Relaxed structures: amorphous SiO2/HfO2 with an oxide layer of 75% Be and 25% Na

Each slab has the added oxide between SiO2 below and HfO2 above. Learned potentials melted, quenched and relaxed it. DFT then relaxed only its middle, for up to 12 steps.

A slab (Be6Hf24Na2O103Si24), relaxed in r2SCAN:
159
Lattice="10.5 0 0 0 10.5 0 0 0 28" pbc="T T F"
O 8.038 7.598 5.374
O 9.515 9.741 5.397
O 1.297 8.131 5.46
O 1.598 0.231 5.624
O 1.614 5.299 5.577
O 8.597 4.931 5.759
O 2.584 2.646 5.873
O 6.602 9.758 5.853
Si 8.099 9.102 6.004
Si 0.568 9.525 5.957
O 4.185 0.449 6.335
Si 8.619 6.443 6.338
Si 1.216 6.733 6.3
O 0.085 3.268 6.371
Si 1.607 3.85 6.381
Si 2.69 1.112 6.456
O 10.165 6.702 6.739
Si 9.147 3.828 6.835
O 7.977 2.748 7.001
Si 5.559 10.349 6.993
O 2.138 6.81 7.635
O 8.351 9.051 7.616
O 0.426 9.484 7.583
O 6.371 1.012 7.74
O 7.773 6.522 7.711
O 2.039 4.202 7.9
O 2.243 1.185 8.026
O 9.152 0.88 8.201
Si 7.746 1.691 8.196
O 5.19 9.317 8.225
O 9.245 4.48 8.343
Si 9.56 9.828 8.371
Si 2.451 5.575 8.648
Si 8.066 5.465 8.891
O 4.051 5.562 8.893
O 6.657 4.666 8.97
Si 2.477 0.801 9.554
O 6.045 7.123 9.606
Si 5.626 8.683 9.64
Si 5.468 5.573 9.706
O 4.071 1.105 9.85
O 7.504 1.865 9.811
O 1.649 6.162 9.943
O 9.759 9.506 9.937
O 2.23 9.746 9.964
O 6.713 9.751 10.227
O 8.5 6.096 10.276
O 1.596 1.554 10.695
O 4.396 8.581 10.68
Si 7.148 0.685 10.878
O 1.185 3.935 10.875
O 5.359 5.052 11.23
Si 1.174 5.475 11.319
Si 3.106 9.314 11.255
Si 4.362 1.351 11.439
Si 9.494 9.582 11.546
Si 1.946 2.777 11.726
O 8.412 0.303 11.83
O 5.934 1.292 11.789
O 3.631 2.745 11.782
Si 8.807 6.566 11.769
O 8.788 8.168 11.923
O 10.337 6.047 12.012
O 3.597 0.088 12.171
O 2.353 8.298 12.282
O 2.346 5.648 12.446
O 0.215 9.772 12.546
Be 3.112 6.964 12.58
O 7.762 6.062 12.889
O 4.578 7.038 12.978
O 1.587 3.09 13.241
Hf 5.583 4.896 13.211
Be 1.282 9.014 13.285
Be 2.282 4.457 13.654
O 6.939 3.603 13.951
O 6.817 8.477 14.06
O 3.903 4.428 14.19
Si 5.418 7.683 14.192
Na 7.915 0.248 14.657
O 5.944 6.214 14.8
Hf 8.018 6.987 14.84
O 1.639 8.898 14.768
O 1.692 5.161 14.977
Si 8 3.631 15.176
O 8.877 5.061 15.157
O 4.503 8.529 15.225
O 9.099 2.439 15.305
Be 3.117 4.756 15.519
O 9.775 7.573 15.461
Be 2.987 8.836 15.488
Hf 0.165 5.479 16.231
O 9.523 10.436 16.511
O 7.146 3.702 16.567
Hf 0.497 8.958 16.627
O 1.44 0.47 16.693
O 7.171 7.323 16.716
O 6.896 10.25 16.723
Hf 10.421 1.804 16.78
O 0.784 3.65 16.975
O 3.427 4.66 16.978
Na 5.523 5.407 17.008
O 2.829 8.95 16.991
O 1.108 7.014 17.057
Hf 5.503 8.825 17.259
O 9.222 5.321 17.9
O 4.525 7.238 18.026
O 4.663 10.406 18.14
O 9.043 1.901 18.209
O 9.371 8.619 18.188
Hf 8.191 10.371 18.161
Hf 2.648 0.251 18.335
O 3.794 2.116 18.252
Hf 2.414 3.622 18.338
Be 5.147 1.411 18.352
Hf 7.851 3.633 18.422
Hf 8.161 7.001 18.446
Hf 2.611 7.229 18.419
O 1.323 1.85 18.853
O 6.514 1.961 18.85
O 6.824 5.356 18.922
O 6.822 8.806 18.886
O 1.524 8.987 18.925
O 1.732 5.431 18.979
O 2.69 0.153 20.538
O 7.94 0.152 20.542
O 2.688 3.653 20.54
O 7.94 3.652 20.544
O 2.69 7.152 20.537
O 7.942 7.151 20.542
O 0.162 0.152 20.731
O 5.412 0.153 20.735
O 0.16 3.653 20.735
O 5.41 3.65 20.734
O 0.161 7.153 20.734
O 5.414 7.151 20.733
Hf 1.276 1.904 21.021
Hf 6.528 1.903 21.027
Hf 1.276 5.404 21.021
Hf 6.527 5.401 21.025
Hf 1.277 8.902 21.019
Hf 6.528 8.902 21.024
Hf 3.94 0.151 22.124
Hf 9.193 0.151 22.125
Hf 3.939 3.65 22.125
Hf 9.19 3.652 22.128
Hf 3.941 7.151 22.121
Hf 9.191 7.152 22.127
O 2.645 1.904 22.496
O 7.897 1.904 22.502
O 10.338 1.9 22.548
O 2.644 5.407 22.495
O 5.085 5.4 22.547
O 7.895 5.404 22.5
O 10.337 5.403 22.549
O 2.646 8.905 22.494
O 5.087 8.9 22.547
O 7.896 8.905 22.5
O 10.339 8.902 22.547
O 5.087 1.901 22.551

A slab (Be6Hf24Na2O103Si24), relaxed in r2SCAN:
159
Lattice="10.5 0 0 0 10.5 0 0 0 28" pbc="T T F"
O 3.55 8.438 5.317
O 6.117 7.909 5.378
O 8.722 7.001 5.549
O 0.806 8.001 5.511
O 2.307 5.9 5.758
Si 2.321 7.546 5.939
O 5.354 0.035 5.976
O 6.654 5.325 6.019
Si 4.986 8.916 6.003
Si 7.18 6.887 6.109
O 6.625 2.439 6.381
Si 10.06 7.42 6.415
O 7.717 10.283 6.845
Si 6.469 0.862 6.901
O 0.992 3.598 6.952
Si 6.401 3.985 6.962
Si 1.484 5.181 7.006
O 0.138 6.085 7.176
O 4.889 4.062 7.531
O 9.618 8.591 7.467
O 7.299 7.582 7.595
O 2.421 7.739 7.554
O 4.834 8.659 7.61
Si 8.091 9.01 7.832
O 7.447 4.266 8.161
O 2.571 5.163 8.232
Si 1.266 2.675 8.287
O 0.709 1.144 8.399
Si 3.432 8.661 8.404
O 2.777 10.134 8.397
O 6.251 1.048 8.526
O 2.889 2.609 8.478
Si 3.678 4.028 8.598
Si 1.534 0.109 9.357
O 8.191 9.341 9.41
O 0.937 3.637 9.648
Si 7.147 4.245 9.768
O 0.473 9.436 9.795
O 3.58 8.033 9.881
Si 5.902 1.418 10.044
O 5.768 3.099 10.058
O 8.385 3.331 10.292
O 3.546 4.237 10.284
O 6.822 5.636 10.328
O 9.528 0.883 10.429
Si 9.475 9.771 10.36
O 4.643 0.555 10.523
O 2.082 0.868 10.669
Si 1.865 4.49 10.707
O 1.915 6.114 10.749
O 7.093 1.172 11.104
Si 8.527 1.953 11.081
Na 7.107 7.621 11.118
Si 3.091 7.17 11.178
Be 4.726 3.55 11.39
Si 3.439 0.999 11.576
O 9.066 9.048 11.739
O 4.415 6.477 11.803
O 3.887 2.448 12.051
O 1.381 4.047 12.19
O 2.506 8.128 12.31
O 5.721 4.28 12.444
O 9.056 2.314 12.526
O 3.245 0.024 12.824
Si 5.337 5.829 12.972
O 6.719 6.632 13.237
Si 9.124 9.201 13.398
Si 3.059 9.069 13.525
O 10.098 0.029 13.619
Si 0.842 4.023 13.72
Si 9.648 1.576 13.841
Be 6.435 3.814 13.763
O 9.509 7.734 13.921
O 4.524 8.701 14.112
O 7.725 9.606 14.06
O 0.44 2.499 14.178
O 10.197 5.068 14.231
O 4.559 5.422 14.328
O 7.661 4.352 14.527
Hf 8.248 6.322 14.623
O 1.931 8.959 14.676
Be 5.163 1.449 14.816
O 5.86 2.833 14.792
O 1.99 4.475 14.796
O 8.394 1.644 14.859
O 3.695 1.746 14.964
Be 7.694 0.17 15.191
O 6.035 0.353 15.449
Be 7.565 2.994 15.399
Hf 3.872 3.818 15.386
Hf 5.533 8.711 15.834
O 6.957 7.284 15.984
Be 2.781 1.376 16.133
Hf 0.471 5.259 16.248
O 9.181 6.188 16.51
O 3.914 7.808 16.584
Hf 1.935 8.624 16.613
O 8.14 10.308 16.748
O 2.487 2.754 16.768
O 2.806 10.473 16.822
O 7.618 2.82 16.959
O 1.66 6.593 17.039
O 4.292 4.583 17.145
Hf 6.612 1.062 17.458
O 0.014 4.076 17.65
O 0.264 8.996 17.631
O 5.54 9.722 17.705
Hf 7.58 6.651 17.99
O 4.875 1.747 18.126
O 10.155 1.4 18.285
Hf 3.775 6.524 18.273
O 5.678 6.656 18.341
Hf 9.342 10.128 18.382
Hf 9.046 3.042 18.468
Hf 3.388 3.145 18.484
Hf 3.819 10.329 18.579
O 8.015 4.915 18.943
Na 0.165 6.949 18.921
O 8.148 8.31 18.911
O 2.875 8.44 18.855
O 7.742 1.263 19.058
O 2.596 1.367 19.111
O 2.67 4.954 19.071
O 3.932 3.145 20.659
O 9.181 3.142 20.657
O 3.933 6.634 20.657
O 9.181 6.639 20.657
O 3.935 10.135 20.653
O 9.187 10.137 20.657
O 1.402 3.138 20.848
O 1.403 6.636 20.848
O 6.658 10.136 20.846
O 6.652 3.139 20.851
O 6.653 6.637 20.854
O 1.407 10.138 20.856
Hf 2.519 1.389 21.138
Hf 7.77 1.389 21.134
Hf 2.522 4.888 21.14
Hf 7.771 4.888 21.14
Hf 2.522 8.386 21.135
Hf 7.773 8.387 21.139
Hf 5.184 3.137 22.244
Hf 10.433 3.138 22.242
Hf 5.184 6.636 22.245
Hf 10.435 6.637 22.243
Hf 5.187 10.135 22.237
Hf 10.434 10.136 22.244
O 3.887 1.39 22.609
O 9.135 1.391 22.61
O 3.888 4.895 22.618
O 9.139 4.895 22.615
O 3.891 8.388 22.608
O 9.141 8.389 22.614
O 1.078 1.389 22.667
O 6.329 1.385 22.659
O 1.082 4.885 22.665
O 6.332 4.884 22.669
O 1.084 8.385 22.665
O 6.334 8.389 22.666

A slab (Be6Hf24Na2O103Si24), relaxed in r2SCAN:
159
Lattice="10.5 0 0 0 10.5 0 0 0 28" pbc="T T F"
O 10.174 3.996 5.434
O 0.719 6.55 5.501
O 10.313 9.225 5.594
O 7.575 3.194 5.735
O 9.475 1.37 5.825
O 2.319 4.42 5.812
O 6.128 1.006 5.911
Si 9.132 2.937 6.142
O 4.923 3.544 6.086
Si 0.816 5 6.066
Si 0.765 8.012 6.205
O 2.261 8.677 6.265
Si 6.217 2.586 6.412
O 4.152 6.164 6.354
Si 10.264 0.127 6.478
O 5.412 8.695 6.488
Si 3.755 4.588 6.585
O 3.888 0.28 6.665
O 1.303 0.606 6.694
Si 5.433 10.312 6.806
Si 2.505 10.096 7.067
Si 4.936 7.294 7.231
O 9.269 3.171 7.746
O 0.504 5.069 7.664
O 6.242 6.45 7.678
O 0.287 7.834 7.749
O 9.679 10.195 7.941
O 6.409 2.52 8.038
O 3.454 4.271 8.148
O 8.171 8.088 8.099
O 6.099 10.469 8.289
Si 9.75 4.507 8.531
O 4.032 7.667 8.535
Si 9.619 8.668 8.499
O 8.523 5.543 8.657
Si 7.463 6.754 8.671
O 2.544 9.824 8.659
Si 6.594 1.3 9.099
O 8.122 1.111 9.648
Si 3.213 8.677 9.567
Si 3.759 4.39 9.724
O 10.184 4.119 10.03
O 5.38 4.473 10
O 6.759 7.017 10.109
O 9.818 8.351 10.088
O 5.538 1.406 10.292
O 3.357 2.927 10.4
O 3.067 5.611 10.447
O 1.895 8.271 10.474
O 0.121 0.096 10.731
O 4.193 9.266 10.71
O 7.686 3.57 10.787
Si 9.075 0.781 10.963
Si 0.5 9.003 11.008
Si 4.438 2.055 11.248
Si 9.236 3.73 11.31
Si 6.273 4.095 11.296
Na 1.451 2.035 11.539
O 9.624 2.177 11.638
Si 6.279 6.859 11.625
Be 3.266 6.461 11.659
O 8.209 10.397 11.91
O 3.626 0.917 12.056
O 4.73 7.085 12.095
O 5.363 3.045 12.184
O 6.559 5.377 12.22
Si 4.199 9.864 12.248
O 9.377 4.734 12.493
O 7.244 7.848 12.46
O 0.57 8.802 12.614
Be 7.184 9.667 12.719
O 5.649 9.894 12.85
O 2.062 3.534 13.039
O 2.587 6.266 13.019
Be 2.879 4.722 13.309
O 3.122 9.13 13.294
Be 9.658 5.411 13.82
Si 1.542 9.151 13.897
Si 7.666 7.665 14.052
Be 1.149 3.535 14.207
O 4.203 4.866 14.213
O 7.932 9.266 14.213
O 8.829 6.649 14.286
Hf 4.119 6.73 14.255
O 1.162 0.078 14.549
Na 5.386 2.943 14.523
O 0.205 4.686 14.708
O 6.225 7.346 14.857
O 1.506 8.03 15.079
O 6.797 1.073 15.245
Be 7.48 10.229 15.272
O 1.373 2.677 15.478
Hf 0.682 1.002 16.27
O 4.2 6.749 16.354
O 4.649 2.391 16.615
O 9.656 2.448 16.649
Hf 0.416 4.229 16.698
O 7.255 9.502 16.684
O 10.117 9.602 16.686
O 4.608 9.656 16.705
O 9.678 6.073 16.76
Hf 0.506 7.637 16.836
Hf 5.811 0.841 16.915
Hf 5.8 7.972 16.858
O 1.685 5.862 17.056
O 2.18 0.65 17.535
O 1.74 3.367 17.918
O 7.403 4.223 17.903
Hf 3.303 6.228 18.134
O 7.132 7.326 18.081
O 2.036 8.105 18.096
O 7.317 1.016 18.243
Hf 3.466 2.654 18.188
Hf 8.755 9.714 18.187
Hf 8.531 2.629 18.276
Hf 8.433 5.867 18.28
Hf 3.281 9.666 18.265
O 4.273 4.49 18.635
O 9.851 0.824 18.729
O 9.868 4.302 18.712
O 4.572 7.88 18.667
O 9.759 7.913 18.661
O 4.529 0.835 18.766
O 3.395 2.626 20.351
O 8.646 2.628 20.356
O 3.386 6.111 20.354
O 8.636 6.112 20.356
O 3.393 9.615 20.353
O 8.645 9.615 20.354
O 0.669 2.617 20.546
O 5.92 2.621 20.548
O 0.67 9.612 20.542
O 5.915 9.616 20.549
O 0.663 6.114 20.55
O 5.912 6.12 20.555
Hf 4.805 0.87 20.837
Hf 10.056 0.864 20.836
Hf 4.799 4.368 20.841
Hf 10.046 4.364 20.842
Hf 4.799 7.867 20.841
Hf 10.051 7.863 20.838
Hf 2.137 2.616 21.934
Hf 7.388 2.62 21.938
Hf 2.132 6.112 21.938
Hf 7.383 6.117 21.942
Hf 2.136 9.612 21.934
Hf 7.386 9.617 21.936
O 3.427 0.868 22.302
O 8.679 0.869 22.303
O 3.423 4.366 22.312
O 8.673 4.368 22.317
O 3.424 7.865 22.309
O 8.676 7.865 22.307
O 0.988 0.862 22.361
O 6.239 0.868 22.364
O 0.982 4.364 22.368
O 6.232 4.368 22.37
O 0.984 7.865 22.366
O 6.234 7.872 22.371

A slab (Be6Hf24Na2O103Si24), relaxed in r2SCAN:
159
Lattice="10.5 0 0 0 10.5 0 0 0 28" pbc="T T F"
O 3.506 0.895 5.431
O 6.03 0.002 5.559
O 0.724 1.404 5.582
O 8.492 1.073 5.659
O 3.828 8.836 5.871
Si 4.524 10.298 6.095
Si 2.151 1.126 6.314
Si 9.848 1.529 6.439
O 1.508 7.546 6.432
Si 7.138 0.727 6.504
O 4.62 3.964 6.544
O 7.426 4.479 6.488
O 1.972 4.996 6.641
O 9.909 5.659 6.722
O 9.697 3.078 6.846
Si 2.565 8.672 6.915
O 1.912 10.171 7.036
O 6.497 2.115 7.075
Si 6.124 3.7 7.147
Si 0.924 6.165 7.106
O 2.488 2.455 7.21
Si 3.104 3.962 7.211
Si 8.919 4.444 7.194
O 4.598 0.019 7.733
O 7.571 10.186 7.688
O 9.974 0.565 7.752
O 3.237 8.404 8.389
Si 8.942 10.105 8.57
O 6.092 4.233 8.69
O 3.309 4.565 8.676
O 0.801 6.593 8.675
O 8.658 4.427 8.812
O 9.435 8.549 8.805
Si 4.135 9.627 9.018
Si 0.107 7.735 9.607
Si 7.311 4.33 9.737
O 5.42 9.14 9.852
O 8.994 0.411 9.962
O 1.196 8.844 9.965
O 3.173 10.464 10.059
Si 3.23 4.768 10.273
O 10.358 2.834 10.487
O 1.63 4.915 10.627
O 6.95 5.644 10.607
O 4.239 5.997 10.57
O 7.348 3.042 10.703
Si 9.93 1.319 10.926
Si 1.885 9.933 10.892
O 6.42 0.577 11.03
O 10.088 7.18 11.023
O 0.801 0.556 11.274
O 3.697 3.658 11.384
Si 0.599 3.938 11.433
Si 5.626 6.139 11.42
Si 6.037 9.434 11.357
Si 7.272 1.766 11.701
O 5.682 7.724 11.82
O 8.856 1.488 12.137
O 7.508 9.182 12.092
O 10.051 4.895 12.227
O 2.324 9.252 12.306
O 1.436 3.106 12.534
Si 9.996 6.499 12.493
O 4.881 9.888 12.55
Si 2.953 3.597 12.871
O 5.622 5.617 12.949
O 8.484 6.799 13.034
O 6.624 2.084 13.147
Si 3.588 9.12 13.299
Si 7.8 8.247 13.384
Be 5.381 7.101 13.453
O 0.53 7.077 13.63
O 3.728 2.483 13.702
O 2.843 4.962 13.717
O 3.885 7.597 13.718
Hf 5.019 1.12 13.871
Na 7.384 4.672 14.256
O 8.805 9.108 14.264
Na 8.981 1.521 14.378
O 6.52 7.861 14.363
O 3.541 10.17 14.528
O 0.483 0.431 14.687
Hf 0.189 9.058 14.839
Hf 2.399 6.445 14.951
O 2.002 8.36 15.379
Be 1.405 1.175 15.675
O 5.599 1.171 15.656
O 1.705 2.639 15.72
O 8.77 3.389 15.662
Be 6.875 7.527 15.904
Be 2.908 9.557 15.92
O 6.76 6.02 16.282
O 1.382 5.416 16.415
O 3.914 6.492 16.364
O 4.693 4.077 16.506
Be 5.208 5.575 16.703
O 2.027 0.169 16.756
O 10.203 8.918 16.755
Hf 2.674 3.692 16.923
O 7.462 8.508 16.969
O 4.003 9.132 16.967
Hf 5.671 2.386 17.181
O 7.661 1.187 17.266
Hf 8.904 2.771 17.399
Be 8.977 8.243 17.541
O 3.656 2.089 17.725
O 10.422 1.522 17.794
O 6.975 3.709 17.975
O 9.223 6.747 18.006
Hf 7.485 5.629 18.238
Hf 3.963 7.463 18.216
Hf 0.417 10.228 18.183
Hf 3.74 0.149 18.3
Hf 0.597 5.7 18.345
Hf 7.111 10.085 18.288
O 5.48 6.133 18.382
O 5.606 0.969 18.62
O 2.101 6.907 18.622
O 1.805 4.062 18.711
O 9.271 4.312 18.728
O 9.022 9.384 18.82
O 5.4 9.009 18.904
O 2.16 9.497 18.936
O 3.823 0.05 20.465
O 0.328 0.052 20.461
O 7.326 0.051 20.467
O 0.329 5.3 20.457
O 3.814 5.301 20.457
O 7.319 5.3 20.453
O 7.323 8.024 20.649
O 0.328 2.774 20.66
O 3.826 2.774 20.658
O 7.33 2.775 20.655
O 0.322 8.026 20.652
O 3.822 8.025 20.658
Hf 2.076 3.892 20.945
Hf 5.576 3.89 20.939
Hf 9.079 3.889 20.942
Hf 2.072 9.142 20.946
Hf 5.574 9.142 20.949
Hf 9.074 9.142 20.945
Hf 0.328 1.303 22.049
Hf 3.827 1.305 22.049
Hf 7.329 1.307 22.049
Hf 0.322 6.556 22.042
Hf 3.819 6.552 22.043
Hf 7.321 6.555 22.038
O 2.075 0.011 22.42
O 5.576 0.012 22.422
O 9.081 0.011 22.419
O 2.073 5.262 22.419
O 5.569 5.261 22.408
O 9.073 5.264 22.409
O 2.079 2.454 22.476
O 5.58 2.454 22.468
O 9.077 2.455 22.475
O 2.068 7.704 22.472
O 5.574 7.702 22.471
O 9.069 7.704 22.469

A slab (Be6Hf24Na2O103Si24), relaxed in r2SCAN:
159
Lattice="10.5 0 0 0 10.5 0 0 0 28" pbc="T T F"
O 3.889 1.062 5.537
O 4.682 3.587 5.452
O 5.248 6.187 5.53
O 7.399 4.626 5.564
O 4.439 8.883 5.627
O 2.062 2.992 5.889
Si 5.783 4.693 5.948
O 0.279 1.008 5.969
O 9.86 3.636 6.141
Si 3.622 2.554 6.176
O 8.658 9.953 6.225
O 9.553 6.292 6.298
Si 5.192 7.603 6.324
Si 4.602 10.347 6.334
O 6.201 0.14 6.501
Si 0.587 2.57 6.461
Si 8.778 4.847 6.465
O 6.732 8.081 6.602
O 0.325 8.695 6.736
Si 10.162 10.208 6.766
Si 7.301 9.563 7.004
Si 10.303 7.266 7.39
O 5.727 4.439 7.54
O 4.367 7.405 7.695
O 3.867 2.398 7.795
O 4.069 10.345 7.879
O 8.222 4.952 8.011
O 1.017 6.368 8.006
O 0.714 2.523 8.077
O 10.142 0.188 8.32
O 9.318 7.638 8.634
O 7.586 9.566 8.607
Si 6.739 4.906 8.698
Si 4.22 1.172 8.821
Si 10.347 1.604 9.088
Si 4.479 6.776 9.168
O 8.887 2.268 9.328
O 3.289 5.649 9.253
Si 1.702 6.022 9.446
O 6 6.19 9.362
O 5.613 1.496 9.628
Si 8.544 8.708 9.595
O 3.21 0.884 10.017
O 6.883 3.95 9.98
O 0.909 4.79 10.168
O 4.269 7.846 10.338
O 1.684 7.351 10.372
O 0.593 1.46 10.484
Si 8.096 3.011 10.517
O 9.569 9.511 10.593
O 7.465 8.113 10.67
Si 5.874 1.315 11.248
Be 2.869 0.207 11.292
O 9.065 4.077 11.26
Si 2.938 7.844 11.321
O 7.381 1.941 11.485
O 5.894 10.209 11.521
Si 0.117 4.485 11.554
Na 6.605 5.725 11.688
Si 6.825 8.964 11.932
O 2.682 9.324 11.855
Si 0.821 1.639 12.069
Si 9.632 9.636 12.225
O 4.881 2.015 12.316
O 2.357 1.275 12.449
O 0.689 3.21 12.381
O 0.275 5.766 12.479
O 3.161 6.797 12.502
O 10.328 0.528 12.721
O 8.101 9.6 12.758
O 6.12 7.879 12.878
O 10.444 8.387 12.876
Be 3.544 2.093 12.994
O 8.456 6.62 13.124
Si 10.009 6.865 13.38
O 5.138 5.102 13.535
Be 4.15 6.323 13.535
Be 7.23 7.2 13.727
Na 2.044 8.474 14.206
O 3.393 2.88 14.429
Hf 5.283 3.773 14.93
O 0.104 6.793 14.87
O 4.019 7.098 14.917
O 6.857 2.658 15.003
O 0.743 2.534 15.093
O 6.805 6.998 15.127
Be 5.416 7.584 15.283
Si 2.171 3.111 15.517
O 2.293 4.599 16.253
O 1.411 10.2 16.379
O 5.796 10.341 16.399
O 5.287 5.066 16.53
O 8.87 0.595 16.604
Hf 6.918 1.43 16.604
O 8.83 8.146 16.649
Hf 0.28 1.276 16.674
O 8.839 5.516 16.747
O 1.843 7.562 16.774
O 2.36 2.208 16.922
O 5.026 2.411 16.907
Hf 10.43 6.903 16.861
O 5.375 7.781 16.859
Hf 3.616 6.735 16.96
Hf 7.266 6.893 17.081
Be 3.733 1.807 17.761
O 0.044 3.028 17.889
O 7.326 3.058 17.924
Hf 1.815 9.313 18.126
Hf 5.368 9.48 18.142
Hf 5.419 3.98 18.24
Hf 8.941 4.218 18.225
Hf 8.832 9.591 18.151
Hf 1.948 3.972 18.267
O 0.041 8.338 18.41
O 3.6 8.317 18.352
O 3.703 0.392 18.503
O 0.275 5.522 18.525
O 7.168 8.372 18.496
O 0.184 0.385 18.6
O 7.097 0.413 18.607
O 3.551 5.503 18.562
O 7.055 5.522 18.645
O 3.652 3.027 18.819
O 1.886 4.472 20.272
O 5.385 4.472 20.271
O 8.88 4.474 20.274
O 1.896 9.722 20.268
O 5.397 9.722 20.273
O 8.891 9.724 20.269
O 1.888 1.751 20.462
O 5.39 1.75 20.469
O 8.889 1.754 20.465
O 1.89 7.001 20.466
O 5.392 7.001 20.468
O 8.891 7.001 20.467
Hf 0.138 0.639 20.747
Hf 3.639 0.637 20.752
Hf 7.14 0.637 20.755
Hf 0.139 5.888 20.754
Hf 3.639 5.888 20.753
Hf 7.139 5.886 20.756
Hf 1.886 3.223 21.855
Hf 5.386 3.225 21.857
Hf 8.886 3.224 21.858
Hf 1.892 8.475 21.854
Hf 5.394 8.474 21.858
Hf 8.893 8.475 21.855
O 0.131 4.519 22.228
O 3.635 4.522 22.229
O 7.129 4.519 22.232
O 0.142 9.77 22.221
O 3.644 9.773 22.229
O 7.145 9.771 22.231
O 0.138 2.076 22.279
O 3.634 2.079 22.277
O 7.138 2.077 22.283
O 0.143 7.328 22.282
O 3.641 7.331 22.277
O 7.143 7.327 22.283

A slab (Be6Hf24Na2O103Si24), relaxed in r2SCAN:
159
Lattice="10.5 0 0 0 10.5 0 0 0 28" pbc="T T F"
O 6.951 3.549 5.348
O 6.337 0.711 5.418
O 4.456 2.57 5.719
O 8.089 6.135 5.674
O 9.718 8.455 5.731
Si 6.037 2.273 5.86
O 7.079 8.586 5.9
O 1.895 8.942 5.882
O 0.237 0.528 6.025
Si 7.242 4.876 6.321
Si 8.378 7.651 6.266
Si 0.393 9.435 6.324
Si 6.135 9.835 6.34
O 2.039 2.406 6.355
O 3.613 6.975 6.41
O 4.548 9.423 6.39
O 5.799 5.492 6.714
Si 3.227 8.515 6.737
O 9.952 2.892 6.846
Si 0.662 1.818 6.931
Si 3.451 2.865 6.974
O 3.433 4.455 7.257
Si 4.321 5.8 7.28
O 6.229 2.314 7.457
O 8.01 4.345 7.665
O 6.647 10.227 7.837
O 8.595 7.397 7.853
O 0.296 9.447 7.937
Si 8.977 3.139 8.129
O 2.76 8.645 8.311
O 3.767 2.085 8.392
O 10.461 5.153 8.395
Si 6.831 1.205 8.458
O 0.946 1.65 8.542
O 8.358 1.677 8.56
O 4.397 6.359 8.777
Si 9.648 6.469 8.764
Si 1.286 8.733 8.999
O 0.512 7.299 9.176
O 9.632 3.333 9.631
O 5.955 1.334 9.799
Si 4.363 1.608 9.792
Si 0.363 2.257 9.912
Be 0.55 4.599 9.856
O 8.737 6.182 10.095
O 3.635 0.214 10.184
O 1.478 3.33 10.288
Si 4.587 6.274 10.395
O 1.445 9.368 10.518
O 6.146 5.954 10.714
O 10.364 1.133 10.909
O 4.104 2.621 11.013
O 3.506 5.275 11.05
O 0.797 5.526 11.13
O 4.224 7.637 11.22
Si 7.67 6.046 11.288
Si 2.561 10.287 11.277
Na 10.408 7.513 11.599
Si 2.132 5.278 11.965
O 2.072 1.195 12.093
O 8.012 7.473 12.091
Be 0.355 1.345 12.28
Si 3.132 2.528 12.275
O 7.883 4.852 12.359
O 3.191 9.508 12.53
Si 4.348 8.381 12.646
O 2.289 3.811 12.749
O 5.883 8.864 12.732
O 2.171 6.424 13.134
Si 7.098 7.963 13.361
O 10.162 1.575 13.536
O 4.07 2.212 13.561
O 6.53 6.572 14.002
O 7.398 1.659 14.16
O 4.101 7.843 14.226
Hf 7.37 4.802 14.311
O 7.848 8.794 14.488
Si 8.977 1.887 14.55
Hf 5.502 1.68 14.793
O 9.06 3.544 14.842
O 4.732 10.361 14.926
Na 2.492 3.132 14.989
O 5.964 3.76 15.25
O 1.265 4.85 15.165
Hf 2.111 6.657 15.164
Si 4.443 8.899 15.489
O 9.321 0.969 15.845
Be 7.458 8.533 15.917
O 8.19 5.569 16.01
O 0.292 7.035 15.96
Hf 10.133 4.83 16.188
O 3.007 8.663 16.253
O 5.825 8.62 16.411
O 2.04 1.766 16.632
O 3.176 5.93 16.642
O 4.853 2.016 16.695
Be 10.053 8.219 16.664
O 8.506 8.08 16.959
O 0.493 9.422 17.136
Hf 0.239 0.956 17.217
O 10.339 3.123 17.3
Hf 5.93 3.73 17.373
O 7.56 2.454 17.503
O 5.84 5.721 17.462
Hf 7.717 6.327 17.93
Be 7.806 1.039 18.069
Hf 3.312 1.856 18.076
O 3.957 10.432 18.135
O 9.69 5.473 18.197
Hf 2.296 9.101 18.174
O 4.176 3.779 18.422
Hf 3.503 5.803 18.53
Hf 5.548 9.208 18.486
O 9.271 1.115 18.627
O 3.968 7.86 18.7
O 6.715 0.325 18.809
Hf 9.065 3.138 18.8
O 1.687 0.639 18.887
O 7.368 4.365 18.94
O 1.694 4.725 18.925
O 1.465 7.352 18.881
Be 0.574 5.905 18.999
O 6.862 7.762 19.003
O 0.176 2.469 20.571
O 5.425 2.47 20.577
O 0.176 5.97 20.572
O 5.426 5.969 20.578
O 0.177 9.469 20.573
O 5.427 9.468 20.577
O 2.704 2.464 20.773
O 7.952 2.465 20.773
O 2.704 5.965 20.771
O 7.952 5.965 20.772
O 2.705 9.465 20.769
O 7.954 9.464 20.773
Hf 1.592 0.714 21.056
Hf 6.841 0.713 21.062
Hf 1.591 4.214 21.056
Hf 6.84 4.215 21.061
Hf 1.591 7.714 21.055
Hf 6.84 7.714 21.061
Hf 4.176 2.463 22.162
Hf 9.429 2.464 22.157
Hf 4.176 5.964 22.161
Hf 9.428 5.964 22.158
Hf 4.176 9.463 22.16
Hf 9.429 9.463 22.159
O 0.223 0.718 22.529
O 5.472 0.716 22.534
O 0.223 4.216 22.528
O 5.472 4.216 22.535
O 0.224 7.717 22.53
O 5.472 7.717 22.535
O 3.031 0.714 22.584
O 8.284 0.714 22.585
O 3.031 4.215 22.583
O 8.283 4.215 22.583
O 3.03 7.714 22.583
O 8.283 7.713 22.586
